Relaxed surfaces of AuAl2 (Fm-3m)

Miller indices refer to the conventional cell with roughly a = 6.0 Å. A slab's termination, or an adsorbate's site, needn't be the most stable one. Unless it was free, the lattice is the bulk crystal's, which may come from another functional.

A (111) slab (6 Al and 3 Au atoms), relaxed in RPBE:
9
Lattice="4.3133 0 0 -2.1566 3.7354 0 0 0 23.0244" pbc="T T F"
Al 2.157 1.245 7.334
Au 0 0 8.006
Al 0 2.49 8.847
Al 0 0 10.662
Au 0 2.49 11.512
Al 2.157 1.245 12.362
Al 0 2.49 14.178
Au 2.157 1.245 15.018
Al 0 0 15.691

A (111) slab with H added as an adsorbate (18 Al, 9 Au and 1 H atoms), relaxed in RPBE with the first 15 atoms held:
28
Lattice="0 7.4708 0 -6.4699 3.7354 0 0 0 23.0244" pbc="T T F"
Al -2.157 1.245 6.084
Al -4.313 4.981 6.084
Al 0 4.981 6.084
Au 0 0 6.756
Au -2.157 3.735 6.756
Au -4.313 7.471 6.756
Al -4.313 2.49 7.597
Al 0 2.49 7.597
Al -2.157 6.226 7.597
Al 0 0 9.412
Al -2.157 3.735 9.412
Al -4.313 7.471 9.412
Au -4.313 2.49 10.262
Au 0 2.49 10.262
Au -2.157 6.226 10.262
Al -2.161 1.248 11.036
Al -4.308 4.983 11.033
Al 0.001 4.976 11.036
Al -4.347 2.523 12.948
Al -6.458 6.181 12.948
Al -2.099 6.259 12.949
Au -2.151 1.257 13.695
Au -4.294 4.992 13.692
Au -6.457 8.715 13.695
Al -2.145 3.742 14.323
Al -4.301 7.478 14.323
Al -6.458 3.742 14.64
H -6.462 3.74 16.244

A (111) slab with CO added as an adsorbate (18 Al, 9 Au, 1 C and 1 O atoms), relaxed in RPBE with the first 15 atoms held:
29
Lattice="0 7.4708 0 -6.4699 3.7354 0 0 0 23.0244" pbc="T T F"
Al -2.157 1.245 6.084
Al -4.313 4.981 6.084
Al 0 4.981 6.084
Au 0 0 6.756
Au -2.157 3.735 6.756
Au -4.313 7.471 6.756
Al -4.313 2.49 7.597
Al 0 2.49 7.597
Al -2.157 6.226 7.597
Al 0 0 9.412
Al -2.157 3.735 9.412
Al -4.313 7.471 9.412
Au -4.313 2.49 10.262
Au 0 2.49 10.262
Au -2.157 6.226 10.262
Al -2.156 1.245 11.066
Al -4.314 4.98 11.066
Al 0 4.981 11.066
Al -4.322 2.495 12.928
Al -0.001 2.481 12.928
Al -2.149 6.231 12.928
Au -2.165 1.25 13.732
Au -4.306 4.985 13.732
Au -0.001 4.972 13.732
Al -0.001 0 14.411
Al -2.157 3.736 14.379
Al -4.314 7.471 14.379
C -6.469 3.735 16.415
O -6.468 3.734 17.57
